Relaxed surfaces of Ga5As3Te3 (Cm)

Miller indices refer to the conventional cell with roughly a = 18.0 Å, b = 4.1 Å, c = 8.2 Å, beta = 103.2°. A slab's termination, or an adsorbate's site, needn't be the most stable one. Unless it was free, the lattice is the bulk crystal's, which may come from another functional.

A (100) slab (12 As, 20 Ga and 12 Te atoms), relaxed in r2SCAN+rVV10 with the first 26 atoms held:
44
Lattice="8.1237 0 0 0 8.1091 0 0 0 31.711" pbc="T T F"
As 2.031 4.056 11.609
As 6.093 4.056 11.609
As 2.031 8.053 11.667
As 6.093 8.053 11.667
Ga 0 4.004 13.034
Ga 4.062 4.004 13.034
Ga 0 8.106 13.074
Ga 4.062 8.106 13.074
As 0 6.05 14.452
As 4.062 6.05 14.452
Te 0 2.011 14.642
Te 4.062 2.011 14.642
Ga 2.031 6.05 15.856
Ga 6.093 6.05 15.856
Te 2.031 0.133 17.34
Te 6.093 0.133 17.34
Te 2.031 3.835 17.29
Te 6.093 3.835 17.29
Ga 0 4.058 18.962
Ga 4.062 4.058 18.962
Ga 0 8.029 19.028
Ga 4.062 8.029 19.028
As 0 2.017 20.335
As 4.062 2.017 20.335
As 0 6.015 20.393
As 4.062 6.015 20.393
Ga 0 0.008 6.721
Te 4.062 6.076 8.548
Te 4.062 1.984 8.604
Te 0 5.942 8.588
Te 0 2.119 8.658
Ga 2.057 6.079 10.205
Ga 6.066 6.079 10.205
Ga 2.061 1.975 10.273
Ga 6.063 1.975 10.273
Ga 2.042 2.025 21.771
Ga 6.082 2.025 21.771
Ga 2.04 6.003 21.818
Ga 6.083 6.003 21.818
As 2.295 4 23.303
As 5.829 4 23.303
Ga 0 3.992 23.423
Te 2.045 8.083 23.381
Te 6.079 8.083 23.381

A (100) slab (12 As, 20 Ga and 12 Te atoms), relaxed in r2SCAN+rVV10 with the first 22 atoms held:
44
Lattice="8.1237 0 0 0 8.1091 0 0 0 30.2769" pbc="T T F"
Ga 0 4.074 11.64
Ga 4.062 4.074 11.64
Ga 0 8.081 11.6
Ga 4.062 8.081 11.6
As 0 2.017 13.018
As 4.062 2.017 13.018
Te 0 6.087 13.207
Te 4.062 6.087 13.207
Ga 2.031 2.018 14.421
Ga 6.093 2.018 14.421
Te 2.031 4.21 15.906
Te 6.093 4.21 15.906
Te 2.031 7.912 15.856
Te 6.093 7.912 15.856
Ga 0 0.025 17.528
Ga 4.062 0.025 17.528
Ga 0 3.996 17.594
Ga 4.062 3.996 17.594
As 0 6.094 18.901
As 4.062 6.094 18.901
As 0 1.982 18.958
As 4.062 1.982 18.958
Te 0 2.047 7.159
Te 4.062 2.044 7.159
Te 0 6.057 7.213
Te 4.062 6.06 7.214
Ga 2.031 2.036 8.787
Ga 6.093 2.036 8.787
Ga 2.031 6.067 8.846
Ga 6.093 6.067 8.846
As 2.031 0.024 10.218
As 6.093 0.024 10.218
As 2.031 4.025 10.249
As 6.093 4.025 10.249
Ga 2.056 6.128 20.319
Ga 6.068 6.128 20.319
Ga 2.034 1.943 20.363
Ga 6.09 1.943 20.363
Te 1.931 4.048 21.946
Te 6.193 4.048 21.946
As 2.303 8.08 21.891
As 5.821 8.08 21.891
Ga 0 8.044 21.984
Ga 4.062 2.708 23.257

A (001) slab (6 As, 10 Ga and 6 Te atoms), relaxed in r2SCAN+rVV10 with the first 10 atoms held:
22
Lattice="4.0618 0 0 2.0309 8.9604 0 0 0 29.2496" pbc="T T F"
Te 4.062 0.073 11.433
Ga 4.062 7.341 11.609
Te 2.031 3.127 12.647
As 4.062 6.545 13.949
Ga 2.031 5.145 14.223
Te 4.062 0.963 15.027
Ga 4.062 8.345 15.624
As 2.031 4.231 16.537
Ga 4.062 2.864 16.857
As 4.062 7.398 17.854
Te 2.031 8.102 7.068
Ga 4.062 6.866 8.1
As 2.031 2.458 8.389
Ga 4.062 1.248 9.038
As 4.062 5.481 10.016
Ga 2.031 4.038 10.255
Ga 2.031 6.027 18.232
Te 4.062 1.952 19.321
Ga 2.031 0.249 19.51
Te 2.031 4.995 20.598
Ga 2.031 7.382 21.514
As 4.062 8.697 21.902

A (010) slab (18 As, 30 Ga and 18 Te atoms), relaxed in r2SCAN+rVV10:
66
Lattice="8.1091 0 0 4.0328 17.451 0 0 0 24.4146" pbc="T T F"
Te 6.08 6.856 6.427
Te 1.894 1.515 6.913
As 6.085 13.214 6.938
As 10.079 13.249 6.852
Te 6.211 1.533 6.971
As 2.032 7.295 7.014
Ga 3.994 12.141 7.544
Ga 4.049 0.386 7.62
Ga 8.169 6.022 7.647
Ga 8.117 12.056 7.556
Ga 3.998 6.016 7.657
Te 4.03 16.161 8.928
Ga 6.002 14.527 9.041
Ga 10.156 14.543 8.983
Ga 2.039 2.903 9.08
Ga 6.054 2.949 9.119
Te 4.218 10.021 9.085
Te 7.906 9.958 9.112
As 8.079 15.923 9.136
Ga 2.026 8.524 9.155
As 4.027 4.301 9.347
As 8.121 4.28 9.309
As 10.089 13.101 11.033
Te 6.071 7.307 11.069
As 6.081 13.071 11.082
Te 1.835 1.283 11.193
Te 6.258 1.32 11.226
As 2.019 7.158 11.228
Ga 4.003 11.726 11.16
Ga 8.113 11.671 11.177
Ga 8.089 17.302 11.193
Ga 4.052 5.744 11.349
Ga 8.094 5.735 11.317
Ga 6.055 14.461 13.098
Ga 10.123 14.469 13.065
Ga 2.042 2.945 13.238
Ga 2.018 8.577 13.221
Te 4.22 10.045 13.188
Te 7.906 10.008 13.222
As 8.09 15.883 13.187
Ga 6.042 3.001 13.254
As 8.119 4.345 13.333
Te 4.033 16.033 13.345
As 4.018 4.376 13.382
As 6.083 13.005 15.106
As 10.098 13.027 15.068
Te 1.835 1.233 15.303
Te 6.256 1.296 15.33
As 2.008 7.198 15.279
Ga 8.109 11.628 15.335
Ga 4.016 11.674 15.295
Ga 8.097 17.25 15.26
Ga 4.085 5.818 15.431
Ga 8.041 5.801 15.374
Te 6.068 7.435 15.487
Ga 10.12 9.112 16.795
Ga 6.131 14.748 16.768
Ga 10.069 14.742 16.758
Ga 2.046 3.331 16.859
Ga 6.033 3.415 16.871
Te 4.173 10.259 17.443
As 8.103 16.02 17.4
As 8.124 4.488 17.477
Te 7.965 10.24 17.501
As 4.008 4.523 17.563
Te 4.042 15.581 17.988

A (512) slab (15 As, 25 Ga and 15 Te atoms), relaxed in r2SCAN+rVV10 with the first 11 atoms held:
55
Lattice="11.4783 0 0 5.7469 12.2628 0 0 0 22.7105" pbc="T T F"
Te 12.776 8.265 11.214
Ga 14.341 6.143 11.321
As 7.182 0.081 11.417
As 1.403 0.15 11.429
Ga 2.878 2.133 11.423
Ga 8.584 2.129 11.372
As 12.903 4.136 11.356
Te 7.286 8.125 11.426
Te 7.175 4.263 11.497
Ga 8.573 10.44 11.484
Ga 14.371 10.352 11.48
Te 13.476 8.31 6.758
Te 7.096 0.106 7.105
As 12.79 4.051 7.111
As 6.927 4.206 7.129
Te 1.296 0.056 7.153
As 6.926 8.118 7.179
Ga 14.005 6.113 7.608
Ga 8.194 2.305 7.805
Ga 8.138 10.045 7.844
Ga 2.63 2.252 7.861
Ga 8.165 6.122 7.9
Te 10.332 6.418 9.094
Te 15.492 10.275 9.066
Ga 5.826 0.161 9.348
Ga 5.783 4.146 9.329
Ga 11.531 4.118 9.256
Ga 5.64 8.189 9.278
As 10.049 2.142 9.375
As 4.293 6.117 9.356
Te 10.218 10.119 9.375
Ga 11.353 0.056 9.492
As 4.365 2.115 9.473
Te 9.952 6.221 13.022
As 10.094 2.14 13.344
Ga 11.559 4.128 13.416
As 10.072 10.381 13.432
As 15.822 10.366 13.425
Ga 11.498 0.124 13.483
Ga 5.74 0.219 13.451
Ga 11.465 8.352 13.548
Te 4.387 6.056 13.558
Ga 5.732 8.347 13.579
Te 4.143 2.202 13.672
Ga 13.933 10.463 14.934
Ga 8.339 2.074 14.991
Ga 8.296 6.23 15.008
Ga 13.764 6.518 15.039
Ga 8.218 10.17 14.994
As 7.007 0.171 15.602
Te 12.725 4.294 15.71
As 7.048 8.19 15.677
As 12.674 8.527 15.69
Te 6.954 12.242 15.771
Te 7.496 4.15 16.21
